Relaxed structures: Pm-3m TiRe(100) on Fm-3m TaN(100)

1 cell of TiRe(100) on 1 of TaN(100), with [001] along [011]; the film is strained by +0.2% and +0.2% in the plane and −0.1% along its normal. The learned potential PET-MAD placed the film on the substrate, for up to three pairs of terminations. DFT then relaxed up to 6 Å on each side of the interface, with the rest of the substrate held and the rest of the film rigid, and the same atoms of each slab alone.

The interface (6 N, 4 Re, 6 Ta and 4 Ti atoms), relaxed in r2SCAN+rVV10:
20
Lattice="3.1032 0 0 0 3.1032 0 0 0 38.4" pbc="T T F"
N 2.826 3.003 7.247
Ta 1.272 1.448 7.608
Ta 2.865 3.025 9.534
N 1.314 1.476 9.785
N 2.802 3.011 11.788
Ta 1.259 1.462 12
Ta 2.9 0.165 14.055
N 1.352 1.732 14.056
Ta 1.298 1.497 16.142
N 2.856 3.071 16.342
N 1.309 1.55 18.272
Ta 2.861 3.101 18.674
Re 1.304 1.531 20.414
Ti 2.853 3.083 21.961
Re 1.3 1.52 23.509
Ti 2.85 3.063 25.049
Re 1.299 1.514 26.607
Ti 2.852 3.069 28.13
Re 1.299 1.513 29.771
Ti 2.852 3.066 31.128

The strained slab of Pm-3m TiRe(100) alone (4 Re and 4 Ti atoms), relaxed in r2SCAN+rVV10:
8
Lattice="3.1032 0 0 0 3.1032 0 0 0 24" pbc="T T F"
Re 1.303 1.481 6.688
Ti 2.853 3.032 8.1
Re 1.302 1.48 9.635
Ti 2.853 3.032 11.19
Re 1.302 1.481 12.737
Ti 2.855 3.036 14.259
Re 1.302 1.48 15.901
Ti 2.856 3.033 17.258
